Relaxed point defects in B2AsP (P-4m2)

Each is one defect in a periodic cell, named by the atoms that it adds and removes. Nearby atoms may have rearranged, and its site needn't be the most stable one. Unless it was free, the lattice is the bulk crystal's, which may come from another functional.

One P vacancy (As17B34P16, charge -3, atomic moments summing to 1.1 μB), relaxed in r2SCAN:
67
Lattice="-3.2931 0 -9.3224 -9.8794 -3.2931 0 -6.5863 6.5863 4.6612" pbc="T T T"
As -13.173 -3.256 -9.286
B -9.736 -1.657 -8.141
B -13.319 -1.635 -8.142
P -8.231 -1.647 -7.023
P -8.263 1.647 -6.991
P -4.941 1.646 -7.027
P -11.543 1.652 -6.98
B -14.821 -0.009 -5.899
B -8.237 -0.003 -5.897
B -4.933 0.006 -5.899
B -11.537 3.32 -5.898
B -8.238 3.293 -5.881
B -11.531 0.157 -5.812
As -13.16 0.003 -4.688
As -9.892 -0.003 -4.686
As -6.584 -0.003 -4.678
As -3.272 0.006 -4.699
As -13.182 3.306 -4.663
As -9.883 3.301 -4.656
As -6.578 3.29 -4.662
As -16.462 3.319 -4.63
B -13.158 -1.641 -3.454
B -9.884 -1.646 -3.446
B -6.594 -1.646 -3.441
B -16.461 1.643 -3.427
B -9.863 1.639 -3.426
B -6.581 1.64 -3.433
B -13.188 1.655 -3.431
B -13.146 4.944 -3.416
B -9.858 4.949 -3.419
P -8.237 -1.652 -2.329
P -11.522 -1.64 -2.335
P -11.532 1.643 -2.349
P -8.217 1.622 -2.312
P -4.924 1.644 -2.342
P -14.818 1.656 -2.329
P -11.494 4.94 -2.335
P -8.216 4.934 -2.316
B -11.518 0.017 -1.235
B -8.233 -0.024 -1.204
B -4.95 0.012 -1.222
B -1.638 0.001 -1.23
B -18.097 3.152 -1.164
B -14.821 3.301 -1.23
B -11.52 3.29 -1.235
B -8.224 3.265 -1.23
B -4.937 3.292 -1.223
As -13.166 -0.008 0.004
As -9.886 -0.035 0.025
As -6.59 -0.037 0.039
As -3.292 0.002 0.006
As -16.478 3.294 -0.02
As -13.175 3.291 -0.01
As -9.883 3.285 -0.001
As -6.587 3.286 0.008
B -13.178 1.65 1.235
B -9.892 1.637 1.225
B -6.612 1.645 1.244
B -9.898 4.948 1.221
B -6.575 4.947 1.242
B -3.327 1.643 1.254
P -11.524 1.637 2.323
P -14.823 1.651 2.346
P -11.535 4.939 2.337
P -8.243 4.96 2.319
B -11.539 3.283 3.433
B -14.823 3.302 3.459

One P vacancy (As17B34P16, charge -1, atomic moments summing to 1 μB), loosely relaxed in r2SCAN:
67
Lattice="-3.2931 0 -9.3224 -9.8794 -3.2931 0 -6.5863 6.5863 4.6612" pbc="T T T"
B -13.369 -1.642 -8.213
B -9.787 -1.656 -8.113
P -8.235 -1.649 -6.983
P -8.245 1.646 -6.988
P -4.959 1.646 -7.009
B -14.819 -0.008 -5.892
B -8.23 0.001 -5.879
B -4.936 0.007 -5.893
B -11.529 3.325 -5.89
B -8.231 3.287 -5.872
B -11.499 0.169 -5.808
As -13.162 -0.009 -4.684
As -9.873 0.007 -4.662
As -6.579 -0.004 -4.664
As -3.266 0.015 -4.706
As -13.177 3.302 -4.667
As -9.879 3.299 -4.656
As -6.576 3.287 -4.658
As -16.483 3.305 -4.63
B -3.283 1.645 -3.451
B -9.885 -1.647 -3.442
B -6.59 -1.647 -3.434
B -16.465 1.637 -3.431
B -9.864 1.649 -3.42
B -6.581 1.64 -3.43
B -13.183 1.65 -3.444
B -13.167 4.943 -3.428
B -9.871 4.943 -3.426
P -8.237 -1.656 -2.332
P -11.524 -1.641 -2.337
P -14.818 1.649 -2.333
P -8.22 1.627 -2.318
P -4.934 1.641 -2.331
P -11.531 1.655 -2.346
P -11.519 4.943 -2.335
P -8.222 4.915 -2.324
B -11.535 0.018 -1.243
B -8.239 -0.02 -1.213
B -4.951 -0.004 -1.214
B -1.654 0.002 -1.24
B -18.064 3.142 -1.172
B -14.812 3.291 -1.217
B -11.523 3.297 -1.227
B -8.224 3.263 -1.222
B -4.939 3.295 -1.226
As -13.173 -0.001 -0.003
As -9.893 0.002 -0.002
As -6.609 -0.015 0.037
As -3.296 0.001 0
As -0.01 0.004 0.005
As -16.456 3.281 -0.002
As -13.167 3.289 0
As -9.876 3.287 -0.004
As -6.582 3.29 0.006
B -13.17 1.646 1.233
B -9.879 1.65 1.234
B -3.324 1.649 1.232
B -6.596 1.652 1.241
B -6.57 4.935 1.245
B -9.878 4.951 1.21
P -14.808 1.641 2.346
P -11.524 1.645 2.333
P -8.235 1.674 2.342
P -11.53 4.944 2.328
P -8.235 4.955 2.319
B -14.825 3.296 3.448
B -11.532 3.299 3.435

One P vacancy (As17B34P16, charge -2, atomic moments summing to 0.5 μB), relaxed in r2SCAN:
67
Lattice="-3.2931 0 -9.3224 -9.8794 -3.2931 0 -6.5863 6.5863 4.6612" pbc="T T T"
As -13.168 -3.279 -9.302
B -13.367 -1.64 -8.18
B -9.748 -1.653 -8.128
P -8.231 -1.649 -7.011
P -8.261 1.645 -6.986
P -4.965 1.647 -6.998
P -11.536 1.659 -6.98
B -14.823 0 -5.887
B -8.237 -0.005 -5.89
B -4.931 -0.001 -5.889
B -11.531 3.324 -5.901
B -8.234 3.292 -5.875
B -11.533 0.159 -5.818
As -13.158 -0.004 -4.686
As -9.898 -0.007 -4.691
As -6.584 -0.002 -4.672
As -3.264 0.012 -4.698
As -13.176 3.298 -4.666
As -9.883 3.293 -4.657
As -6.584 3.294 -4.654
As -16.467 3.319 -4.625
B -13.158 -1.642 -3.449
B -9.887 -1.648 -3.45
B -6.588 -1.646 -3.436
B -16.459 1.648 -3.424
B -13.184 1.646 -3.436
B -9.86 1.633 -3.431
B -6.577 1.64 -3.429
B -13.146 4.939 -3.417
B -9.859 4.939 -3.423
P -8.239 -1.655 -2.336
P -11.519 -1.639 -2.333
P -11.525 1.645 -2.347
P -8.219 1.62 -2.315
P -4.922 1.641 -2.335
P -14.814 1.653 -2.326
P -11.5 4.94 -2.334
P -8.216 4.93 -2.318
B -11.523 0.015 -1.23
B -8.229 -0.026 -1.211
B -4.951 0.008 -1.219
B -1.646 0.005 -1.228
B -18.1 3.147 -1.172
B -14.822 3.298 -1.226
B -11.522 3.291 -1.231
B -8.223 3.264 -1.234
B -4.935 3.292 -1.223
As -13.169 -0.005 0.004
As -9.878 -0.009 0.014
As -6.591 -0.037 0.038
As -3.295 0 0.005
As -16.482 3.293 -0.026
As -13.172 3.293 -0.006
As -9.877 3.293 -0.007
As -6.585 3.29 0.004
B -13.175 1.649 1.231
B -6.605 1.646 1.235
B -3.33 1.646 1.245
B -9.886 1.652 1.228
B -9.892 4.957 1.22
B -6.572 4.95 1.236
P -14.817 1.647 2.347
P -11.525 1.644 2.328
P -11.53 4.939 2.336
P -8.238 4.965 2.32
B -11.541 3.288 3.439
B -14.816 3.301 3.453

One P vacancy (As17B34P16, charge -4, atomic moments summing to 0.6 μB), relaxed in r2SCAN:
67
Lattice="-3.2931 0 -9.3224 -9.8794 -3.2931 0 -6.5863 6.5863 4.6612" pbc="T T T"
As -13.175 -3.264 -9.286
B -13.322 -1.636 -8.152
B -9.727 -1.64 -8.153
P -8.234 -1.644 -7.018
P -8.26 1.648 -6.989
P -4.935 1.645 -7.022
P -11.538 1.656 -6.965
B -14.815 -0.009 -5.895
B -8.239 0.002 -5.891
B -4.924 0.003 -5.894
B -11.542 3.331 -5.91
B -8.235 3.292 -5.872
B -11.521 0.152 -5.848
As -13.136 0.009 -4.706
As -9.909 0 -4.7
As -6.581 -0.005 -4.674
As -3.252 -0.003 -4.708
As -13.183 3.306 -4.664
As -9.889 3.294 -4.654
As -6.573 3.292 -4.652
As -16.472 3.316 -4.617
B -9.89 -1.651 -3.455
B -13.152 -1.638 -3.47
B -6.596 -1.649 -3.437
B -16.467 1.643 -3.407
B -13.192 1.65 -3.434
B -9.855 1.628 -3.419
B -6.579 1.637 -3.427
B -13.148 4.945 -3.412
B -9.854 4.938 -3.413
P -8.246 -1.66 -2.335
P -11.522 -1.635 -2.342
P -11.529 1.645 -2.35
P -8.219 1.612 -2.308
P -4.913 1.649 -2.348
P -14.82 1.661 -2.327
P -11.494 4.943 -2.335
P -8.218 4.933 -2.291
B -11.517 0.022 -1.238
B -8.233 -0.034 -1.214
B -4.948 0.02 -1.229
B -1.638 0.009 -1.235
B -18.103 3.15 -1.186
B -14.833 3.299 -1.226
B -11.521 3.29 -1.235
B -8.221 3.257 -1.236
B -4.935 3.292 -1.226
As -13.165 -0.007 0.004
As -9.883 -0.029 0.024
As -6.589 -0.024 0.031
As -3.292 0.003 0.004
As -16.502 3.282 -0.029
As -13.179 3.289 -0.01
As -9.882 3.289 0.001
As -6.588 3.294 0.008
B -13.18 1.648 1.242
B -9.891 1.642 1.23
B -6.61 1.656 1.246
B -9.909 4.949 1.236
B -6.572 4.951 1.246
B -3.322 1.644 1.258
P -11.524 1.634 2.326
P -11.537 4.932 2.348
P -8.248 4.969 2.322
P -14.823 1.645 2.356
B -11.552 3.285 3.444
B -14.826 3.296 3.459

One As vacancy (As16B34P17, charge -3, atomic moments summing to 1 μB), loosely relaxed in r2SCAN:
67
Lattice="-3.2931 0 -9.3224 -9.8794 -3.2931 0 -6.5863 6.5863 4.6612" pbc="T T T"
B -9.901 -1.656 -8.096
B -13.174 -1.614 -8.003
P -11.558 -1.654 -7
P -8.231 -1.648 -7.006
P -11.521 1.646 -6.989
P -4.904 1.639 -7.004
P -8.218 1.651 -6.992
B -14.842 -0.005 -5.882
B -11.512 -0.005 -5.882
B -8.23 0.003 -5.887
B -4.939 0.005 -5.894
B -11.517 3.309 -5.887
B -8.243 3.31 -5.883
As -13.18 0.002 -4.678
As -9.871 0.008 -4.654
As -6.571 0.004 -4.667
As -3.295 -0.003 -4.659
As -16.558 3.293 -4.689
As -13.172 3.297 -4.666
As -6.601 3.31 -4.65
As -9.879 3.364 -4.644
B -13.162 -1.636 -3.44
B -9.87 -1.646 -3.444
B -6.6 -1.628 -3.432
B -13.175 1.646 -3.439
B -6.59 1.647 -3.429
B -16.5 1.665 -3.425
B -9.873 1.665 -3.441
B -13.154 4.949 -3.434
B -9.884 4.926 -3.353
P -11.507 -1.682 -2.334
P -8.243 -1.693 -2.322
P -11.521 1.64 -2.332
P -8.236 1.645 -2.321
P -4.929 1.644 -2.336
P -14.83 1.652 -2.339
P -11.496 4.948 -2.343
P -8.275 4.955 -2.336
B -1.65 0 -1.309
B -11.513 -0.027 -1.237
B -8.244 -0.021 -1.224
B -4.921 0 -1.21
B -18.117 3.295 -1.219
B -14.821 3.294 -1.227
B -11.543 3.296 -1.228
B -8.224 3.296 -1.218
B -4.935 3.293 -1.226
As -9.879 -0.072 0.017
As -13.153 -0.012 -0.016
As -6.59 -0.007 0.001
As -3.215 -0.003 -0.023
As -16.472 3.292 -0.004
As -13.18 3.288 0.014
As -9.888 3.284 -0.01
As -6.581 3.289 0.002
B -13.187 1.628 1.232
B -9.884 1.631 1.218
B -6.576 1.643 1.232
B -3.269 1.638 1.224
B -9.876 4.925 1.227
B -6.578 4.935 1.223
P -11.537 1.639 2.332
P -14.825 1.681 2.34
P -11.529 4.938 2.332
P -8.218 4.967 2.332
B -14.833 3.285 3.353
B -11.556 3.292 3.452

One As vacancy (As16B34P17, charge +2, atomic moments summing to 0.4 μB), relaxed in r2SCAN:
67
Lattice="-3.2931 0 -9.3224 -9.8794 -3.2931 0 -6.5863 6.5863 4.6612" pbc="T T T"
B -9.88 -1.637 -8.098
B -13.176 -1.476 -7.937
P -11.508 -1.668 -6.982
P -8.233 -1.646 -6.995
P -8.233 1.648 -6.994
P -4.964 1.625 -6.974
B -14.821 0.012 -5.872
B -11.534 0.014 -5.878
B -8.231 0.002 -5.892
B -4.944 -0.007 -5.869
B -11.543 3.296 -5.884
B -8.222 3.297 -5.892
As -13.174 0.003 -4.66
As -9.871 0.007 -4.672
As -6.598 -0.001 -4.653
As -3.297 -0.004 -4.661
As -13.184 3.287 -4.657
As -9.88 3.325 -4.69
As -6.591 3.289 -4.66
As -16.499 3.291 -4.635
B -6.578 -1.655 -3.442
B -9.879 -1.643 -3.449
B -16.466 1.638 -3.433
B -13.174 1.647 -3.43
B -9.876 1.645 -3.426
B -6.588 1.645 -3.433
B -3.309 1.644 -3.446
B -13.175 4.932 -3.437
B -9.881 4.768 -3.287
P -11.512 -1.628 -2.348
P -8.253 -1.636 -2.336
P -14.818 1.645 -2.332
P -11.524 1.646 -2.336
P -8.229 1.646 -2.331
P -4.937 1.649 -2.331
P -11.543 4.958 -2.326
P -8.217 4.951 -2.319
B -1.84 0.001 -1.387
B -11.531 -0.003 -1.223
B -8.218 -0.004 -1.22
B -4.937 0.002 -1.234
B -18.115 3.289 -1.21
B -14.819 3.295 -1.232
B -11.517 3.283 -1.224
B -8.231 3.277 -1.211
B -4.941 3.294 -1.227
As -13.176 0 -0.006
As -9.879 -0.03 -0.02
As -6.575 0.005 0.008
As -3.266 -0.001 0.024
As -16.462 3.296 -0.008
As -13.174 3.298 -0.011
As -9.876 3.281 -0.004
As -6.58 3.289 -0.002
B -9.879 1.642 1.241
B -6.585 1.65 1.23
B -13.153 1.652 1.206
B -3.294 1.658 1.224
B -9.898 4.936 1.217
B -6.585 4.946 1.208
P -14.832 1.639 2.313
P -11.53 1.64 2.33
P -8.228 1.645 2.329
P -11.528 4.936 2.335
P -8.215 4.925 2.319
B -14.647 3.294 3.291
B -11.531 3.291 3.432

One As vacancy (As16B34P17, charge -4, atomic moments summing to 0.6 μB), loosely relaxed in r2SCAN:
67
Lattice="-3.2931 0 -9.3224 -9.8794 -3.2931 0 -6.5863 6.5863 4.6612" pbc="T T T"
B -9.904 -1.655 -8.099
B -13.178 -1.573 -7.987
P -11.56 -1.654 -6.999
P -8.235 -1.644 -7.01
P -4.91 1.641 -7.003
P -11.521 1.652 -6.986
P -8.217 1.651 -6.99
B -14.84 0 -5.887
B -11.514 -0.005 -5.88
B -8.232 0.004 -5.889
B -4.933 0.003 -5.896
B -11.508 3.314 -5.878
B -8.244 3.308 -5.882
As -13.185 0.002 -4.679
As -9.867 -0.003 -4.65
As -6.566 0.003 -4.672
As -3.294 -0.005 -4.654
As -16.551 3.294 -4.69
As -13.16 3.295 -4.661
As -6.598 3.312 -4.649
As -9.873 3.361 -4.634
B -9.874 -1.656 -3.439
B -13.165 -1.628 -3.435
B -6.598 -1.631 -3.434
B -13.172 1.644 -3.436
B -6.584 1.645 -3.43
B -16.503 1.668 -3.419
B -9.872 1.659 -3.441
B -13.149 4.951 -3.43
B -9.881 4.904 -3.337
P -11.512 -1.691 -2.329
P -8.242 -1.697 -2.321
P -11.529 1.639 -2.336
P -8.24 1.644 -2.329
P -4.922 1.645 -2.339
P -14.832 1.651 -2.344
P -11.485 4.942 -2.345
P -8.285 4.946 -2.343
B -1.65 0.01 -1.308
B -11.521 -0.027 -1.243
B -8.247 -0.019 -1.225
B -4.919 -0.001 -1.21
B -18.121 3.285 -1.223
B -14.826 3.296 -1.237
B -11.554 3.292 -1.231
B -8.226 3.292 -1.225
B -4.936 3.294 -1.231
As -9.884 -0.063 0.012
As -13.158 -0.013 -0.021
As -6.593 -0.006 -0.003
As -3.214 -0.005 -0.031
As -16.472 3.288 -0.007
As -13.189 3.28 0.01
As -9.893 3.291 -0.018
As -6.582 3.287 0.001
B -13.194 1.628 1.235
B -9.886 1.64 1.216
B -6.576 1.643 1.234
B -3.271 1.635 1.222
B -9.869 4.921 1.23
B -6.579 4.933 1.227
P -11.542 1.648 2.329
P -14.823 1.683 2.346
P -11.528 4.937 2.333
P -8.211 4.978 2.343
B -14.807 3.286 3.35
B -11.548 3.295 3.456

One B vacancy (As17B33P17, charge -3), relaxed in r2SCAN:
67
Lattice="-3.2931 0 -9.3224 -9.8794 -3.2931 0 -6.5863 6.5863 4.6612" pbc="T T T"
B -9.855 -1.645 -8.067
P -11.502 -1.65 -7.009
P -8.206 -1.646 -7.001
P -8.252 1.643 -6.997
P -4.959 1.651 -7.01
B -14.846 -0.014 -5.892
B -11.506 -0.022 -5.889
B -8.234 -0.001 -5.88
B -4.961 0.023 -5.89
B -11.527 3.288 -5.893
B -8.237 3.289 -5.881
As -13.176 -0.003 -4.685
As -9.881 0.003 -4.653
As -6.584 -0.006 -4.655
As -3.294 0.012 -4.681
As -16.478 3.303 -4.663
As -13.174 3.294 -4.669
As -9.879 3.301 -4.654
As -6.583 3.306 -4.661
B -9.872 4.961 -3.458
B -9.876 -1.65 -3.43
B -6.605 -1.65 -3.424
B -13.171 1.647 -3.447
B -9.866 1.648 -3.43
B -16.477 1.658 -3.425
B -6.585 1.657 -3.439
B -3.287 1.651 -3.442
B -13.149 4.944 -3.432
P -8.237 -1.654 -2.317
P -11.522 -1.648 -2.329
P -14.818 1.647 -2.338
P -11.524 1.638 -2.337
P -8.224 1.644 -2.328
P -4.934 1.647 -2.336
P -11.504 4.948 -2.34
P -8.236 4.956 -2.33
B -11.499 0.013 -1.229
B -8.258 0.014 -1.222
B -4.941 0.001 -1.219
B -1.621 -0.017 -1.226
B -18.089 3.317 -1.223
B -14.815 3.293 -1.223
B -11.523 3.294 -1.235
B -8.231 3.301 -1.227
B -4.937 3.294 -1.221
As -9.878 -3.19 0.05
As -9.883 -0.112 0.05
As -13.159 -0.014 -0.008
As -6.598 -0.009 -0.002
As -3.28 0.007 -0.005
As -16.464 3.283 0.007
As -13.168 3.287 -0.002
As -9.881 3.281 -0.001
As -6.588 3.289 0.004
B -13.176 1.632 1.22
B -9.891 1.627 1.195
B -6.609 1.64 1.233
B -9.879 4.948 1.211
B -6.577 4.933 1.238
B -3.317 1.645 1.254
P -14.813 1.642 2.334
P -11.523 1.635 2.317
P -8.252 1.633 2.322
P -11.527 4.939 2.325
P -8.238 4.944 2.325
B -14.848 3.27 3.444
B -11.535 3.288 3.431

One B vacancy (As17B33P17, charge -2, atomic moments summing to 0.6 μB), relaxed in r2SCAN:
67
Lattice="-3.2931 0 -9.3224 -9.8794 -3.2931 0 -6.5863 6.5863 4.6612" pbc="T T T"
B -9.842 -1.651 -8.063
P -11.482 -1.648 -6.995
P -8.197 -1.648 -6.997
P -11.54 1.625 -6.989
P -8.26 1.642 -6.994
P -4.984 1.708 -7.012
B -14.856 -0.001 -5.869
B -11.499 -0.022 -5.877
B -8.229 -0.001 -5.881
B -4.935 0.043 -5.915
B -11.526 3.286 -5.89
B -8.237 3.287 -5.882
As -13.175 -0.005 -4.68
As -6.573 0.009 -4.669
As -3.29 0.005 -4.683
As -16.473 3.3 -4.661
As -13.17 3.293 -4.665
As -9.877 3.319 -4.655
As -9.872 0.009 -4.648
As -6.602 3.303 -4.64
B -9.864 5 -3.456
B -9.874 -1.647 -3.433
B -6.585 -1.642 -3.44
B -13.172 1.642 -3.44
B -6.591 1.643 -3.425
B -3.297 1.647 -3.446
B -16.48 1.659 -3.421
B -9.868 1.656 -3.424
B -13.143 4.946 -3.433
P -11.532 -1.656 -2.345
P -8.225 -1.658 -2.336
P -14.822 1.648 -2.336
P -11.523 1.643 -2.337
P -8.241 1.633 -2.308
P -4.938 1.645 -2.333
P -11.5 4.965 -2.345
P -8.236 4.962 -2.322
B -11.528 -0.006 -1.235
B -8.251 -0.03 -1.2
B -4.938 0.003 -1.218
B -1.631 -0.016 -1.244
B -18.082 3.316 -1.213
B -14.81 3.292 -1.221
B -11.518 3.298 -1.238
B -8.239 3.296 -1.222
B -4.949 3.295 -1.225
As -9.861 -3.17 -0.02
As -9.923 -0.13 0.036
As -13.18 -0.011 -0.011
As -6.589 -0.019 0.009
As -3.277 0.006 -0.004
As -16.457 3.284 0.009
As -13.162 3.292 -0.006
As -9.886 3.26 0.001
As -6.595 3.287 0.004
B -13.171 1.636 1.214
B -9.898 1.59 1.228
B -6.613 1.638 1.232
B -3.329 1.653 1.245
B -9.882 4.931 1.211
B -6.575 4.931 1.235
P -14.807 1.633 2.323
P -11.535 1.641 2.337
P -11.523 4.942 2.327
P -8.236 4.936 2.319
B -14.823 3.263 3.417
B -11.531 3.294 3.438

One interstitial P atom (As17B34P18, charge +1), loosely relaxed in r2SCAN:
69
Lattice="-3.2931 0 -9.3224 -9.8794 -3.2931 0 -6.5863 6.5863 4.6612" pbc="T T T"
B -9.583 -1.731 -8.167
B -13.509 -1.566 -8.207
P -12.099 -0.925 -7.211
P -8.049 -1.641 -7.027
P -8.289 1.66 -7.01
P -5.116 1.678 -7.018
P -10.732 -2.193 -6.709
B -14.877 0.02 -5.909
B -8.227 0.008 -5.927
B -4.951 0.023 -5.933
B -11.626 0.339 -5.884
B -8.244 3.292 -5.886
B -11.538 3.432 -5.905
As -9.91 0.004 -4.736
As -6.589 0.002 -4.684
As -3.285 0.019 -4.722
As -13.248 0.063 -4.659
As -16.43 3.247 -4.721
As -13.168 3.346 -4.694
As -9.888 3.319 -4.684
As -6.607 3.277 -4.67
B -13.158 -1.626 -3.486
B -9.903 -1.636 -3.469
B -6.595 -1.639 -3.456
B -16.453 1.618 -3.456
B -9.888 1.645 -3.469
B -13.194 1.711 -3.459
B -13.059 4.974 -3.464
B -6.59 1.634 -3.449
B -9.839 4.949 -3.434
P -11.537 -1.601 -2.366
P -8.244 -1.648 -2.356
P -8.241 1.589 -2.352
P -14.822 1.662 -2.352
P -11.546 1.691 -2.385
P -4.943 1.65 -2.359
P -8.2 4.779 -2.357
P -11.47 4.962 -2.364
B -11.6 0.062 -1.301
B -11.521 3.323 -1.26
B -4.952 3.307 -1.256
B -8.259 -0.042 -1.232
B -4.949 0.013 -1.238
B -1.649 0.068 -1.243
B -18.05 2.948 -1.154
B -8.237 3.2 -1.245
B -14.777 3.296 -1.236
As -9.97 0.094 -0.107
As -9.884 -3.261 0.006
As -13.21 0.026 -0.027
As -6.611 -0.017 0.02
As -3.301 0.03 -0.022
As -13.149 3.3 -0.014
As -9.892 3.33 -0.038
As -6.59 3.277 -0.022
As -16.393 3.223 0.07
B -13.188 1.662 1.215
B -9.913 1.713 1.193
B -6.629 1.664 1.231
B -3.408 1.674 1.196
B -9.889 4.984 1.199
B -6.565 4.895 1.267
P -11.543 1.659 2.297
P -8.275 1.867 2.303
P -11.536 4.959 2.303
P -8.237 5.022 2.317
P -14.812 1.637 2.351
B -14.825 3.316 3.434
B -11.508 3.301 3.387

One interstitial P atom (As17B34P18, charge -1), loosely relaxed in r2SCAN:
69
Lattice="-3.2931 0 -9.3224 -9.8794 -3.2931 0 -6.5863 6.5863 4.6612" pbc="T T T"
As -13.152 -3.252 -9.301
B -9.616 -1.772 -8.226
B -13.438 -1.522 -8.236
P -8.092 -1.667 -7.031
P -8.293 1.635 -6.998
P -5.082 1.671 -7.046
P -10.653 -2.095 -6.704
P -12.405 -1.193 -6.711
B -14.862 0.016 -5.899
B -8.247 -0.02 -5.925
B -4.93 0.02 -5.935
B -8.238 3.264 -5.863
B -11.536 3.386 -5.897
B -11.705 0.337 -5.824
As -3.224 0.053 -4.761
As -9.951 -0.037 -4.749
As -6.584 -0.018 -4.694
As -16.404 3.221 -4.745
As -13.17 3.324 -4.676
As -9.886 3.296 -4.663
As -6.595 3.255 -4.661
As -13.264 0.127 -4.571
B -9.902 -1.659 -3.451
B -6.583 -1.654 -3.453
B -13.162 -1.616 -3.461
B -16.442 1.605 -3.454
B -9.892 1.618 -3.457
B -6.583 1.612 -3.444
B -13.227 1.741 -3.375
B -9.828 4.947 -3.423
B -13.069 4.957 -3.448
P -8.236 -1.665 -2.353
P -11.547 1.682 -2.362
P -11.467 4.952 -2.353
P -11.533 -1.613 -2.346
P -8.238 1.577 -2.349
P -4.935 1.628 -2.345
P -14.836 1.667 -2.306
P -8.178 4.794 -2.346
B -11.574 0.054 -1.282
B -8.242 -0.052 -1.235
B -4.952 -0.008 -1.224
B -1.638 0.048 -1.222
B -17.932 2.956 -1.15
B -8.224 3.197 -1.244
B -14.796 3.286 -1.197
B -11.506 3.314 -1.244
B -4.954 3.288 -1.235
As -9.938 0.067 -0.096
As -6.608 -0.053 0.022
As -13.199 0.006 -0.018
As -3.298 0.015 -0.005
As -13.144 3.284 -0.009
As -9.873 3.327 -0.026
As -6.591 3.252 0.007
As -16.385 3.18 0.113
B -13.179 1.641 1.226
B -6.637 1.622 1.242
B -9.903 1.687 1.178
B -3.409 1.661 1.213
B -9.868 4.994 1.197
B -6.546 4.867 1.312
P -11.519 1.642 2.29
P -8.283 1.794 2.308
P -11.515 4.942 2.299
P -8.233 4.996 2.335
P -14.802 1.606 2.371
B -14.811 3.289 3.434
B -11.493 3.273 3.368

One interstitial P atom (As17B34P18, charge -3), loosely relaxed in r2SCAN:
69
Lattice="-3.2931 0 -9.3224 -9.8794 -3.2931 0 -6.5863 6.5863 4.6612" pbc="T T T"
B -9.861 -1.589 -8.028
B -13.093 -1.673 -7.942
P -8.204 -1.632 -6.989
P -8.203 1.633 -6.976
P -4.928 1.633 -6.995
P -11.413 -1.299 -6.815
B -14.828 -0.019 -5.922
B -8.211 0.007 -5.862
B -4.956 -0.005 -5.88
B -8.229 3.294 -5.885
B -11.531 3.383 -5.905
B -11.598 -2.944 -5.841
B -11.476 0.246 -5.785
As -6.574 -0.009 -4.652
As -13.195 0.061 -4.686
As -3.326 0.068 -4.651
As -13.185 3.308 -4.67
As -6.553 3.257 -4.685
As -9.844 0.071 -4.619
As -16.586 3.273 -4.569
As -9.872 3.37 -4.639
B -6.58 -1.658 -3.457
B -13.229 -1.568 -3.467
B -9.881 -1.639 -3.464
B -16.427 1.537 -3.417
B -6.59 1.624 -3.416
B -13.166 1.66 -3.423
B -9.836 1.695 -3.379
B -13.144 4.943 -3.435
B -9.798 4.833 -3.19
P -18.854 3.203 -2.941
P -8.223 -1.699 -2.364
P -11.577 -1.621 -2.42
P -8.216 1.534 -2.276
P -14.8 1.636 -2.326
P -11.51 1.636 -2.334
P -4.947 1.664 -2.332
P -8.096 4.437 -2.314
P -11.521 4.902 -2.289
B -1.814 0.006 -1.47
B -8.231 -0.109 -1.226
B -11.508 -0.033 -1.246
B -4.953 -0.001 -1.235
B -14.827 3.291 -1.242
B -11.546 3.253 -1.214
B -4.935 3.287 -1.207
B -8.168 3.033 -1.103
As -10.029 -3.068 -0.495
As -16.504 3.315 -0.067
As -9.862 -0.085 0.022
As -13.147 -0.019 -0.02
As -6.587 -0.009 0
As -3.29 -0.01 -0.045
As -9.887 3.233 -0.006
As -13.184 3.269 -0.004
As -6.555 3.25 0.05
B -13.175 1.618 1.206
B -9.89 1.639 1.249
B -3.271 1.637 1.212
B -9.896 4.924 1.161
B -6.614 4.947 1.181
B -6.557 1.639 1.27
P -8.283 4.95 2.244
P -14.82 1.622 2.286
P -11.542 1.638 2.333
P -8.229 1.759 2.35
P -11.538 4.917 2.312
B -14.826 3.257 3.316
B -11.581 3.282 3.471

One interstitial P atom (As17B34P18, charge +2, atomic moments summing to 0.6 μB), loosely relaxed in r2SCAN:
69
Lattice="-3.2931 0 -9.3224 -9.8794 -3.2931 0 -6.5863 6.5863 4.6612" pbc="T T T"
B -13.249 -1.656 -8.219
B -9.79 -1.636 -8.141
P -11.358 -1.375 -7.063
P -5.087 1.734 -7.057
P -8.184 -1.648 -7.007
P -8.25 1.644 -7.014
P -3.069 0.557 -6.628
B -14.83 0.018 -5.909
B -8.207 -0.001 -5.908
B -4.925 -0.013 -5.942
B -11.488 0.11 -5.875
B -11.511 3.304 -5.88
B -8.227 3.28 -5.903
As -13.164 -0.01 -4.699
As -9.839 0.009 -4.668
As -6.574 0 -4.666
As -16.474 3.271 -4.662
As -13.167 3.279 -4.678
As -9.865 3.264 -4.681
As -6.582 3.278 -4.684
As -3.319 -0.055 -4.419
B -6.57 -1.661 -3.456
B -9.874 -1.643 -3.452
B -16.439 1.616 -3.452
B -13.164 1.635 -3.456
B -13.156 4.931 -3.461
B -9.852 4.907 -3.459
B -13.154 -1.603 -3.396
B -9.856 1.64 -3.437
B -6.564 1.64 -3.448
P -8.217 -1.664 -2.357
P -14.804 1.635 -2.355
P -11.514 1.633 -2.356
P -8.182 4.774 -2.364
P -11.514 4.893 -2.37
P -11.498 -1.639 -2.334
P -8.209 1.597 -2.34
P -4.932 1.662 -2.332
B -1.661 -0.009 -1.269
B -14.805 3.286 -1.255
B -11.523 0 -1.239
B -8.211 -0.033 -1.244
B -4.924 -0.003 -1.249
B -18.05 3.018 -1.17
B -8.21 3.196 -1.222
B -11.524 3.272 -1.242
B -4.941 3.304 -1.238
As -13.177 0.017 -0.036
As -9.866 0.038 -0.043
As -6.563 0.022 -0.037
As -3.288 -0.008 -0.027
As -16.422 3.282 0.009
As -13.164 3.283 -0.023
As -9.875 3.257 -0.025
As -6.572 3.283 -0.01
B -13.168 1.645 1.205
B -9.88 1.645 1.23
B -6.591 1.651 1.215
B -3.375 1.662 1.164
B -6.577 4.922 1.224
B -9.878 4.824 1.294
P -14.803 1.627 2.311
P -11.531 1.656 2.313
P -8.224 1.701 2.311
P -11.542 4.907 2.344
P -8.214 4.923 2.334
B -14.799 3.276 3.4
B -11.537 3.279 3.445
As -6.586 6.531 4.566
